Relaxed structures from a DFT study of F on O's site in amorphous InGaZnO4 (cooled at 270 K/ps)

They can include metastable forms and reference structures, such as a clean host or a free molecule. Learned potentials proposed many of the starting structures, and made any amorphous part.

A periodic cell (1 F, 24 Ga, 24 In, 95 O and 24 Zn atoms, charge +1), relaxed in r2SCAN:
168
Lattice="12.8965 0 0 0 12.8965 0 0 0 12.8965" pbc="T T T"
O 0.531 0.536 0.016
O 12.274 7.069 0.035
In 8.67 0.397 0.117
O 0.603 4.638 0.114
In 6.265 8.253 0.086
In 0.43 8.857 0.112
In 12.893 2.554 0.173
O 6.218 2.425 0.366
Zn 5.49 4.38 0.421
In 3.438 11.024 0.494
Ga 3.114 7.407 0.583
O 6.81 5.858 0.691
O 10.535 9.535 0.743
Zn 8.654 9.982 0.834
O 5.215 10.12 0.892
Ga 0.242 11.88 0.861
O 9.874 6 1.112
In 11.873 5.356 1.24
O 8.946 2.034 1.378
O 4.721 7.565 1.368
O 4.397 0.028 1.508
Zn 3.399 1.905 1.5
In 2.146 4.688 1.629
O 1.797 11.268 1.634
O 11.604 3.331 1.659
O 4.108 3.965 1.666
O 7.439 8.78 1.694
In 6.321 11.73 1.651
O 8.521 11.767 1.665
O 1.513 2.592 1.767
O 1.812 6.774 1.766
In 7.081 2.37 2.225
O 11.912 11.685 2.161
O 12.86 9.039 2.33
Ga 10.274 2.541 2.546
Ga 11.143 9.938 2.549
Zn 6.565 5.968 2.564
Zn 4.828 9.057 2.696
O 6.846 0.478 3.016
Zn 10.019 6.825 2.955
Zn 1.441 10.146 3.141
O 11.89 6.086 3.241
Zn 0.559 7.344 3.161
O 10.559 0.909 3.415
O 9.98 8.697 3.397
O 6.692 3.933 3.453
Zn 7.951 8.503 3.49
O 3.539 1.999 3.585
O 8.203 6.47 3.567
O 3.138 9.322 3.609
O 5.402 11.136 3.562
O 5.013 5.995 3.693
In 8.777 12.434 3.72
In 4.763 0.257 3.826
O 2.155 4.48 3.782
In 1.331 2.311 3.873
In 4.5 3.96 3.852
Ga 11.9 12.523 3.937
O 0.808 0.173 3.973
O 9.709 3.517 4.035
O 10.621 11.134 4.117
O 6.035 8.596 4.4
O 8.04 10.507 4.403
O 12.374 2.988 4.718
Zn 11.633 4.815 4.722
In 8.197 4.82 4.875
O 1.321 7.635 4.998
O 0.741 10.449 5.018
Ga 6.309 10.371 4.977
Ga 5.542 6.955 5.149
O 5.569 1.733 5.253
Ga 2.932 8.772 5.312
O 8.577 0.887 5.387
In 10.448 1.888 5.417
Ga 1.589 12.174 5.399
O 3.413 12.633 5.414
In 2.264 5.583 5.53
In 9.717 9.832 5.527
O 11.681 0.199 5.822
O 11.386 8.501 5.806
Zn 3.727 2.011 5.918
O 3.827 7.231 5.854
O 3.896 4.117 5.965
O 10.162 5.496 5.965
Ga 0.234 8.87 5.952
O 1.67 2.155 6.058
O 6.838 6.061 6.05
Ga 7.144 1.742 6.184
O 0.241 5.057 6.319
Ga 0.094 3.154 6.574
O 7.885 3.476 6.628
O 8.885 8.133 6.57
O 6.118 11.081 6.611
Ga 10.449 7.171 6.715
O 2.933 9.985 6.713
Zn 4.244 11.495 6.835
O 11.132 2.917 7.093
O 9.456 11.194 7.086
O 1.32 12.246 7.211
In 11.289 12.044 7.532
Zn 6.721 4.835 7.62
O 2.499 5.643 7.674
Ga 7.633 7.455 7.749
O 0.854 8.403 7.67
Zn 7.641 11.793 7.665
O 6.807 0.878 7.767
Zn 1.955 1.12 7.838
In 9.71 4.325 7.814
Zn 4.068 7.008 7.811
O 5.829 7.925 7.829
Ga 3.726 4.112 7.912
O 3.839 2.157 7.962
Ga 1.492 10.493 7.968
In 0.501 6.277 8.087
O 8.309 5.788 8.338
O 11.381 7.002 8.304
O 12.476 10.527 8.304
O 0.607 2.722 8.418
O 5.11 5.172 8.52
O 4.22 12.428 8.586
Ga 5.259 1.068 8.714
O 10.79 0.423 9.133
O 7.723 8.613 9.268
In 12.053 8.765 9.36
F 1.447 0.248 9.593
O 10.345 3.55 9.606
O 3.809 7.714 9.598
Ga 5.764 8.542 9.62
O 2.362 10.333 9.567
O 7.961 11.896 9.572
In 11.895 2.089 9.72
O 3.106 4.066 9.791
Ga 1.331 3.768 9.852
O 0.402 5.309 9.925
Ga 3.882 11.259 9.953
Ga 9.284 0.063 10.161
O 5.368 10.242 10.26
O 5.513 1.638 10.441
Zn 2.407 8.628 10.531
In 4.438 5.944 10.617
Ga 8.743 8.638 10.732
O 10.502 9.245 10.658
O 0.572 8.109 10.78
O 0.857 2.453 11.029
Zn 4.124 2.948 10.963
Zn 6.924 11.191 11.033
O 8.545 1.58 11.089
O 5.9 7.43 11.143
Ga 9.692 3.093 11.262
Zn 6.894 2.845 11.382
O 5.429 4.317 11.409
In 2.006 0.679 11.509
Zn 0.806 6.18 11.632
O 3.51 12.088 11.583
O 11.215 2.276 11.787
O 9.003 7.14 11.772
O 9.885 12.218 11.764
O 8.397 4.14 11.905
Zn 10.934 10.676 11.944
O 7.777 9.67 11.97
O 2.858 6.212 12.08
O 12.814 10.725 12.345
O 3.447 1.872 12.4
Zn 5.171 0.805 12.464
O 6.72 12.491 12.541
O 2.54 9.034 12.683
Ga 8.45 5.716 12.791
Zn 10.465 7.731 12.859

A periodic cell (1 F, 24 Ga, 24 In, 95 O and 24 Zn atoms, charge +1), relaxed in HSE06:
168
Lattice="12.8965 0 0 0 12.8965 0 0 0 12.8965" pbc="T T T"
O 0.52 0.541 0.024
O 12.287 7.066 0.033
In 8.654 0.388 0.125
O 0.6 4.625 0.133
In 6.251 8.273 0.085
In 0.423 8.86 0.09
In 12.884 2.554 0.17
O 6.218 2.443 0.375
Zn 5.478 4.385 0.426
In 3.439 11.014 0.491
Ga 3.097 7.397 0.569
O 6.817 5.836 0.694
O 10.523 9.535 0.749
Zn 8.638 9.973 0.861
O 5.215 10.138 0.915
Ga 0.252 11.884 0.876
O 9.881 6.004 1.095
In 11.863 5.345 1.227
O 4.707 7.579 1.331
O 8.936 2.009 1.392
O 4.399 0.048 1.523
Zn 3.389 1.908 1.512
O 11.576 3.324 1.631
O 1.815 11.287 1.633
O 4.082 3.967 1.666
In 2.122 4.668 1.659
O 7.439 8.732 1.687
In 6.298 11.761 1.664
O 8.491 11.765 1.675
O 1.498 2.584 1.793
O 1.825 6.743 1.763
In 7.079 2.369 2.226
O 11.937 11.671 2.183
O 12.87 9.031 2.311
Ga 10.271 2.528 2.545
Ga 11.154 9.931 2.547
Zn 6.598 5.964 2.565
Zn 4.828 9.038 2.694
Zn 10.03 6.82 2.95
O 6.849 0.492 3.018
Zn 0.563 7.332 3.143
Zn 1.45 10.138 3.125
O 11.896 6.066 3.221
O 10.562 0.9 3.416
O 6.679 3.92 3.45
O 9.99 8.693 3.39
Zn 7.962 8.497 3.489
O 3.55 2.016 3.614
O 8.225 6.452 3.573
O 3.143 9.316 3.61
O 5.416 11.163 3.577
O 5.021 6.005 3.665
In 8.776 12.429 3.719
In 4.772 0.269 3.847
In 4.485 3.99 3.836
O 2.157 4.483 3.8
In 1.337 2.299 3.895
O 0.801 0.174 4.007
O 9.703 3.501 4.032
Ga 11.898 12.514 3.954
O 10.614 11.129 4.111
O 6.041 8.597 4.393
O 8.052 10.503 4.41
O 12.382 2.986 4.716
Zn 11.632 4.811 4.725
In 8.19 4.802 4.865
O 1.324 7.627 4.989
O 0.751 10.434 5.01
Ga 6.319 10.371 4.971
Ga 5.541 6.953 5.128
O 5.585 1.701 5.273
Ga 2.928 8.766 5.309
O 8.586 0.883 5.379
In 10.451 1.877 5.408
Ga 1.603 12.148 5.402
O 3.415 12.623 5.409
In 2.263 5.581 5.541
In 9.725 9.836 5.529
O 11.656 0.183 5.835
O 3.836 7.234 5.848
O 11.384 8.504 5.806
Zn 3.747 2.04 5.91
Ga 0.233 8.859 5.94
O 3.906 4.133 5.96
O 10.164 5.5 5.967
O 6.823 6.031 6.007
O 1.671 2.181 6.072
Ga 7.16 1.73 6.191
O 0.244 5.059 6.331
Ga 0.082 3.162 6.575
O 7.888 3.474 6.622
O 8.895 8.141 6.584
O 6.126 11.06 6.609
Ga 10.452 7.171 6.715
O 2.927 9.986 6.698
Zn 4.254 11.493 6.837
O 11.116 2.927 7.062
O 9.466 11.182 7.091
O 1.324 12.236 7.208
In 11.279 12.039 7.547
Zn 6.714 4.873 7.601
O 2.496 5.647 7.666
O 0.854 8.405 7.654
Zn 7.642 11.78 7.68
O 6.823 0.881 7.777
Zn 1.953 1.123 7.814
In 9.684 4.31 7.785
Zn 4.088 6.998 7.806
Ga 7.663 7.486 7.787
O 5.856 7.909 7.849
O 3.859 2.159 7.947
Ga 3.723 4.112 7.911
Ga 1.492 10.486 7.961
In 0.504 6.284 8.088
O 8.316 5.799 8.314
O 11.398 7.028 8.296
O 12.474 10.527 8.303
O 0.57 2.712 8.422
O 5.102 5.169 8.526
O 4.261 12.418 8.593
Ga 5.269 1.073 8.712
O 10.797 0.416 9.148
O 7.725 8.63 9.295
In 12.045 8.776 9.357
F 1.568 0.265 9.592
O 10.305 3.528 9.569
O 3.821 7.713 9.592
Ga 5.758 8.547 9.63
O 2.373 10.326 9.55
O 7.974 11.899 9.588
In 11.87 2.102 9.715
Ga 1.317 3.751 9.845
O 3.087 4.043 9.77
O 0.408 5.303 9.912
Ga 3.874 11.269 9.957
Ga 9.289 0.068 10.179
O 5.355 10.243 10.272
O 5.514 1.655 10.436
Zn 2.402 8.622 10.517
In 4.441 5.957 10.615
O 10.502 9.258 10.655
O 0.56 8.123 10.765
Ga 8.747 8.654 10.753
O 0.849 2.442 11.027
Zn 4.116 2.952 10.958
Zn 6.918 11.193 11.038
O 8.547 1.579 11.104
Ga 9.676 3.099 11.24
O 5.892 7.442 11.154
Zn 6.885 2.862 11.387
O 5.399 4.333 11.415
In 2 0.682 11.532
Zn 0.799 6.174 11.623
O 3.479 12.073 11.594
O 11.22 2.329 11.76
O 9.009 7.145 11.769
O 9.888 12.236 11.785
O 8.396 4.155 11.884
O 2.843 6.246 12.036
O 7.772 9.675 11.985
Zn 10.926 10.681 11.957
O 3.442 1.87 12.399
O 12.805 10.729 12.369
Zn 5.173 0.828 12.478
O 6.712 12.501 12.554
O 2.521 9.034 12.696
Ga 8.447 5.724 12.781
Zn 10.473 7.726 12.861

A periodic cell (24 Ga, 24 In, 96 O and 24 Zn atoms), relaxed in r2SCAN:
168
Lattice="12.8965 0 0 0 12.8965 0 0 0 12.8965" pbc="T T T"
O 0.544 0.583 0.039
In 0.474 8.924 0.02
In 8.667 0.412 0.112
In 6.265 8.23 0.064
In 0.012 2.587 0.207
O 0.645 4.663 0.155
O 2.523 9.102 0.153
O 6.255 2.434 0.364
Zn 5.487 4.386 0.438
In 3.427 11.04 0.585
O 6.859 5.82 0.68
Ga 3.092 7.429 0.708
O 10.533 9.565 0.752
Zn 8.646 9.993 0.812
O 5.245 10.118 0.902
Ga 0.256 11.946 0.911
O 9.927 6.049 1.108
In 11.94 5.428 1.255
O 8.967 2.005 1.409
O 4.775 7.503 1.365
O 4.431 0.036 1.5
Zn 3.371 1.874 1.493
O 11.574 3.396 1.624
O 7.5 8.712 1.644
O 4.131 3.92 1.687
In 2.167 4.649 1.708
O 1.816 11.451 1.739
In 6.319 11.748 1.663
O 8.518 11.771 1.657
O 1.498 2.573 1.824
O 1.824 6.706 1.878
In 7.1 2.367 2.235
O 11.952 11.693 2.229
O 12.853 9.048 2.311
Ga 10.319 2.531 2.545
Zn 6.574 5.949 2.55
Zn 4.836 9.042 2.645
Ga 11.166 9.95 2.555
O 6.857 0.474 3.036
Zn 10.021 6.833 2.96
Zn 1.387 10.191 3.12
Zn 0.578 7.407 3.216
O 11.9 6.127 3.257
O 10.623 0.908 3.429
O 6.745 3.945 3.446
O 10.014 8.703 3.446
O 3.054 9.193 3.39
Zn 7.945 8.514 3.463
O 3.545 1.965 3.561
O 8.203 6.487 3.571
O 5.346 11.148 3.576
O 5.031 5.945 3.695
In 8.815 12.435 3.716
O 2.21 4.425 3.834
In 4.782 0.278 3.863
In 1.362 2.217 3.939
In 4.549 3.893 3.903
O 9.732 3.538 4.013
O 10.6 11.157 4.139
Ga 11.979 12.483 4.052
O 0.893 0.094 4.167
O 6.003 8.593 4.361
O 8.008 10.489 4.36
O 12.383 2.977 4.69
Zn 11.615 4.799 4.678
In 8.23 4.835 4.888
Ga 6.28 10.366 4.965
O 0.587 10.465 5.01
Ga 5.563 6.937 5.119
O 1.329 7.678 5.075
Ga 2.988 8.758 5.143
O 5.592 1.862 5.201
O 8.573 0.898 5.378
In 10.443 1.915 5.396
In 2.283 5.568 5.532
In 9.71 9.787 5.479
Ga 1.783 11.908 5.527
O 3.496 12.808 5.542
O 3.846 7.242 5.818
O 11.602 0.205 5.875
O 10.168 5.51 5.947
Zn 3.739 1.974 5.979
O 3.956 4.12 6.002
O 11.451 8.601 6.002
O 1.688 2.328 6.101
O 6.852 6.07 6.063
Ga 0.343 8.957 6.113
Ga 7.148 1.778 6.166
O 2.935 10.235 6.204
O 0.208 5.1 6.27
O 8.888 8.1 6.531
Ga 0.066 3.211 6.563
O 7.907 3.481 6.632
O 6.085 11.036 6.614
Ga 10.474 7.176 6.696
Zn 4.242 11.512 6.913
O 11.121 2.976 7.034
O 9.294 11.118 7.045
O 1.324 12.44 7.234
In 11.022 12.064 7.515
Zn 6.731 4.796 7.617
O 6.737 0.882 7.718
O 2.478 5.619 7.66
Zn 4.16 6.91 7.747
Ga 7.65 7.419 7.72
Zn 7.538 11.782 7.669
O 5.856 7.93 7.793
Zn 1.853 1.304 7.868
Ga 3.712 4.112 7.931
In 9.784 4.353 7.885
O 0.793 8.321 7.854
O 3.805 2.168 8.023
In 0.434 6.212 8.059
O 11.292 6.918 8.337
O 0.58 2.846 8.45
O 8.31 5.755 8.352
O 5.119 5.17 8.515
O 12.265 10.69 8.522
O 4.231 12.427 8.67
Ga 5.244 1.084 8.752
Ga 0.987 11.54 8.792
O 10.643 0.471 9.09
O 7.738 8.581 9.252
In 11.977 8.727 9.334
O 3.782 7.703 9.479
O 2.305 10.478 9.458
O 10.509 3.483 9.614
Ga 5.774 8.526 9.581
Zn 2.118 8.565 9.624
O 7.867 11.926 9.563
O 0.88 0.273 9.698
In 12.051 1.858 9.828
O 3.098 4.126 9.827
Ga 1.304 3.854 9.896
O 0.434 5.425 9.972
Ga 3.882 11.224 10.015
Ga 9.194 0.086 10.156
O 5.365 10.21 10.24
O 5.531 1.692 10.456
In 4.359 5.981 10.649
O 0.59 8.234 10.739
Ga 8.732 8.621 10.732
O 10.489 9.234 10.689
Zn 4.106 2.972 10.994
O 8.533 1.606 11.095
O 0.906 2.556 11.099
O 5.86 7.431 11.106
Zn 6.897 11.182 11.05
Ga 9.775 3.057 11.231
In 1.954 0.66 11.445
Zn 6.918 2.912 11.394
O 5.408 4.355 11.426
O 3.455 12.047 11.617
Zn 0.882 6.258 11.674
O 9.81 12.185 11.73
O 11.23 2.149 11.83
O 9.018 7.138 11.776
O 8.492 4.14 11.878
Zn 10.939 10.704 11.943
O 7.753 9.655 11.954
O 2.855 6.276 12.147
O 3.429 1.828 12.378
O 12.81 10.815 12.366
Zn 5.179 0.829 12.47
O 6.716 12.497 12.538
Ga 8.508 5.7 12.798
Zn 10.494 7.764 12.843
O 12.322 7.122 12.893

A periodic cell (1 F, 24 Ga, 24 In, 95 O and 24 Zn atoms, charge -1), relaxed in r2SCAN:
168
Lattice="12.8965 0 0 0 12.8965 0 0 0 12.8965" pbc="T T T"
Zn 10.477 7.75 0.016
In 8.719 0.395 0.078
In 12.88 2.512 0.107
O 0.57 4.646 0.079
O 12.286 7.1 0.08
In 6.264 8.236 0.095
In 0.439 8.901 0.155
O 6.188 2.432 0.382
Zn 5.497 4.407 0.412
In 3.458 11.048 0.53
Ga 3.111 7.433 0.58
O 6.834 5.878 0.695
O 10.558 9.584 0.702
Zn 8.665 9.984 0.803
Ga 0.284 11.939 0.801
O 5.244 10.104 0.944
O 9.89 6.015 1.124
In 11.885 5.347 1.253
Zn 3.394 1.916 1.419
O 8.97 1.99 1.406
O 4.717 7.558 1.379
O 4.415 0.007 1.533
In 2.163 4.734 1.541
O 11.617 3.305 1.647
O 1.775 11.229 1.623
O 8.555 11.767 1.648
O 1.505 2.637 1.687
O 4.117 4.033 1.656
O 7.521 8.713 1.652
In 6.331 11.757 1.65
O 1.796 6.812 1.757
O 11.952 11.75 2.131
In 7.094 2.376 2.209
O 12.868 9.085 2.359
Ga 11.169 9.981 2.522
Ga 10.297 2.529 2.566
Zn 6.577 5.974 2.581
Zn 4.791 9.053 2.717
O 6.88 0.487 3.019
Zn 10.051 6.844 2.979
Zn 0.557 7.38 3.175
O 11.891 6.069 3.255
Zn 1.415 10.289 3.25
O 6.724 3.968 3.415
O 9.995 8.731 3.359
O 10.596 0.897 3.455
O 3.547 2.017 3.471
Zn 7.977 8.515 3.478
O 8.232 6.477 3.581
O 3.12 9.352 3.605
O 5.416 11.179 3.582
O 2.151 4.509 3.727
O 5.026 5.993 3.73
In 8.809 12.445 3.696
In 4.77 0.304 3.804
In 1.335 2.427 3.753
In 4.514 3.945 3.84
O 0.866 0.158 3.966
Ga 11.963 12.532 3.957
O 9.711 3.488 4.051
O 10.706 11.132 4.128
O 6.074 8.611 4.372
O 8.087 10.533 4.41
O 12.383 2.953 4.707
Zn 11.661 4.799 4.758
In 8.208 4.832 4.882
O 1.268 7.516 5.015
Ga 6.338 10.386 4.958
O 5.611 1.861 5.17
Ga 5.494 7.01 5.171
O 0.967 10.17 5.191
Ga 2.752 8.927 5.326
O 8.598 0.873 5.385
In 10.473 1.853 5.455
In 2.286 5.625 5.489
O 3.513 12.805 5.499
Ga 1.619 0.08 5.65
In 9.764 9.857 5.554
O 3.776 7.35 5.826
O 11.332 8.42 5.799
O 11.809 0.201 5.886
O 1.685 2.007 5.891
O 3.849 4.096 5.947
Zn 3.797 2.001 6.007
O 10.148 5.469 5.97
Ga 7.165 1.774 6.141
O 6.813 6.101 6.062
Ga 0.174 8.748 6.053
O 0.277 4.952 6.289
Ga 0.145 3.05 6.573
O 7.896 3.494 6.619
O 8.834 8.153 6.558
O 6.146 11.088 6.59
Ga 10.365 7.144 6.741
Zn 4.27 11.522 6.839
O 3.047 9.954 6.875
O 11.16 2.921 7.092
O 9.52 11.201 7.122
O 1.527 12.421 7.381
Zn 6.715 4.831 7.62
O 2.515 5.65 7.645
Zn 7.675 11.796 7.621
O 6.829 0.899 7.709
Ga 7.578 7.435 7.714
O 0.843 8.205 7.721
In 11.327 12.132 7.691
In 9.736 4.306 7.849
Zn 3.928 7.156 7.784
O 5.778 7.913 7.843
Ga 3.723 4.142 7.92
Ga 1.561 10.61 7.895
O 3.93 2.189 7.983
In 0.452 6.158 8.04
O 12.545 10.421 8.028
O 8.32 5.783 8.309
O 11.324 6.945 8.303
O 0.673 2.68 8.368
O 5.125 5.151 8.546
Zn 2.201 0.935 8.591
O 4.306 12.422 8.611
Ga 5.335 1.076 8.735
O 10.273 0.681 8.847
O 7.706 8.55 9.271
In 12.12 8.729 9.289
F 12.667 0.019 9.379
O 7.736 11.921 9.55
O 3.757 7.719 9.619
Ga 5.754 8.498 9.639
O 2.316 10.443 9.585
In 11.821 1.939 9.687
O 10.408 3.579 9.657
Ga 1.27 3.758 9.815
O 3.059 4.084 9.796
O 0.401 5.339 9.921
Ga 3.91 11.268 9.993
Ga 9.059 0.12 10.075
O 5.341 10.173 10.289
O 5.536 1.656 10.452
Zn 2.376 8.707 10.515
O 10.519 9.303 10.518
In 4.382 5.922 10.596
Ga 8.786 8.635 10.692
O 0.561 8.149 10.815
Zn 4.08 2.925 10.95
O 0.655 2.519 10.977
O 8.454 1.617 11.104
Zn 6.87 11.15 11.074
In 2.017 0.685 11.161
O 5.864 7.39 11.161
Ga 9.694 3.067 11.275
Zn 6.867 2.878 11.416
O 5.393 4.311 11.408
Zn 0.79 6.21 11.628
O 3.687 12.077 11.645
O 9.79 12.187 11.611
O 11.102 2.093 11.848
O 9.071 7.149 11.754
Zn 10.944 10.713 11.844
O 8.423 4.154 11.928
O 7.793 9.639 11.944
O 2.848 6.181 12.126
O 12.795 10.744 12.33
Zn 5.12 0.752 12.391
O 3.402 1.847 12.371
O 6.74 12.496 12.552
O 2.55 9.053 12.673
O 0.705 0.54 12.808
Ga 8.476 5.741 12.789

A periodic cell (1 F, 24 Ga, 24 In, 95 O and 24 Zn atoms, charge -1), relaxed in HSE06:
168
Lattice="12.8965 0 0 0 12.8965 0 0 0 12.8965" pbc="T T T"
Zn 10.49 7.746 0.004
In 8.684 0.381 0.09
In 12.883 2.521 0.1
O 0.574 4.644 0.108
O 12.303 7.102 0.078
In 6.259 8.243 0.096
In 0.434 8.91 0.127
O 6.189 2.448 0.393
Zn 5.484 4.408 0.413
In 3.464 11.042 0.541
Ga 3.097 7.426 0.562
O 6.842 5.858 0.691
O 10.548 9.582 0.707
Zn 8.653 9.968 0.833
Ga 0.297 11.947 0.821
O 5.242 10.114 0.977
O 9.898 6.019 1.102
In 11.873 5.337 1.238
O 4.707 7.562 1.34
Zn 3.381 1.916 1.433
O 8.96 1.967 1.404
O 4.415 0.02 1.553
O 11.588 3.299 1.609
In 2.143 4.714 1.578
O 1.797 11.256 1.634
O 1.49 2.632 1.718
O 4.093 4.037 1.653
O 7.513 8.675 1.654
In 6.309 11.777 1.673
O 8.523 11.757 1.662
O 1.817 6.781 1.753
In 7.1 2.38 2.209
O 11.981 11.735 2.159
O 12.88 9.076 2.336
Ga 11.183 9.973 2.52
Ga 10.293 2.516 2.552
Zn 6.606 5.968 2.577
Zn 4.794 9.017 2.713
O 6.888 0.505 3.015
Zn 10.057 6.844 2.966
Zn 0.563 7.364 3.147
O 11.892 6.054 3.23
Zn 1.43 10.265 3.236
O 10.003 8.73 3.345
O 10.595 0.887 3.443
O 6.709 3.958 3.41
O 3.558 2.036 3.498
Zn 7.986 8.511 3.482
O 8.249 6.464 3.58
O 3.134 9.339 3.607
O 5.431 11.22 3.614
O 2.152 4.506 3.748
O 5.03 6.003 3.699
In 8.805 12.435 3.695
In 4.784 0.329 3.825
In 1.337 2.428 3.78
In 4.5 3.972 3.826
O 0.857 0.174 4.005
O 9.686 3.468 4.028
Ga 11.961 12.527 3.975
O 10.699 11.128 4.125
O 6.074 8.616 4.369
O 8.096 10.527 4.427
O 12.383 2.963 4.697
Zn 11.658 4.808 4.762
In 8.201 4.819 4.869
O 1.275 7.486 4.994
Ga 6.345 10.388 4.962
Ga 5.49 7.007 5.148
O 5.631 1.841 5.186
O 0.972 10.12 5.179
Ga 2.751 8.912 5.321
O 8.602 0.862 5.373
In 10.465 1.843 5.426
In 2.277 5.614 5.504
O 3.52 12.832 5.511
In 9.776 9.867 5.564
Ga 1.633 0.115 5.673
O 3.781 7.337 5.824
O 11.323 8.416 5.793
O 11.78 0.193 5.892
O 1.666 2.031 5.917
O 3.856 4.102 5.944
Zn 3.81 2.021 6.003
O 10.134 5.475 5.962
O 6.8 6.079 6.015
Ga 0.173 8.7 6.019
Ga 7.18 1.762 6.146
O 0.259 4.975 6.29
Ga 0.107 3.074 6.577
O 7.888 3.494 6.61
O 8.841 8.165 6.57
O 6.149 11.071 6.601
Ga 10.36 7.14 6.74
Zn 4.272 11.516 6.832
O 3.047 9.951 6.853
O 11.108 2.938 7.029
O 9.538 11.19 7.134
O 1.552 12.388 7.374
Zn 6.697 4.874 7.59
O 2.499 5.635 7.638
Zn 7.687 11.774 7.642
O 6.85 0.893 7.717
Ga 7.606 7.466 7.747
O 0.834 8.206 7.699
In 11.329 12.137 7.701
In 9.692 4.282 7.815
Zn 3.966 7.11 7.779
Ga 3.715 4.134 7.923
O 5.806 7.9 7.855
Ga 1.555 10.572 7.876
O 3.966 2.188 7.98
In 0.446 6.162 8.047
O 12.542 10.433 8.057
O 8.317 5.793 8.283
O 11.332 6.976 8.294
O 0.547 2.783 8.384
O 5.104 5.168 8.534
Zn 2.365 0.763 8.64
O 4.297 12.44 8.622
Ga 5.365 1.086 8.739
O 10.292 0.668 8.873
O 7.708 8.566 9.294
In 12.106 8.743 9.283
F 12.683 0.053 9.357
O 10.364 3.563 9.61
O 3.771 7.715 9.606
Ga 5.747 8.501 9.641
O 2.335 10.428 9.561
O 7.759 11.924 9.57
In 11.83 1.962 9.679
Ga 1.262 3.767 9.809
O 3.053 4.067 9.779
O 0.418 5.362 9.925
Ga 3.904 11.267 10.007
Ga 9.076 0.125 10.098
O 5.345 10.185 10.269
O 5.546 1.664 10.454
Zn 2.37 8.693 10.493
O 10.518 9.308 10.529
In 4.383 5.931 10.594
Ga 8.787 8.649 10.712
O 0.546 8.179 10.801
Zn 4.077 2.925 10.948
O 0.694 2.528 10.99
O 8.459 1.614 11.123
Zn 6.871 11.15 11.08
In 2.005 0.701 11.184
Ga 9.686 3.07 11.242
O 5.852 7.407 11.168
Zn 6.867 2.888 11.43
O 5.373 4.323 11.407
Zn 0.79 6.215 11.632
O 9.793 12.207 11.644
O 3.687 12.057 11.664
O 11.133 2.151 11.795
O 9.07 7.154 11.752
O 8.432 4.162 11.908
Zn 10.937 10.719 11.859
O 7.786 9.64 11.961
O 2.837 6.22 12.077
Zn 5.111 0.756 12.4
O 3.404 1.843 12.377
O 12.787 10.758 12.358
O 6.725 12.493 12.57
O 2.533 9.055 12.688
O 0.692 0.55 12.821
Ga 8.477 5.743 12.777
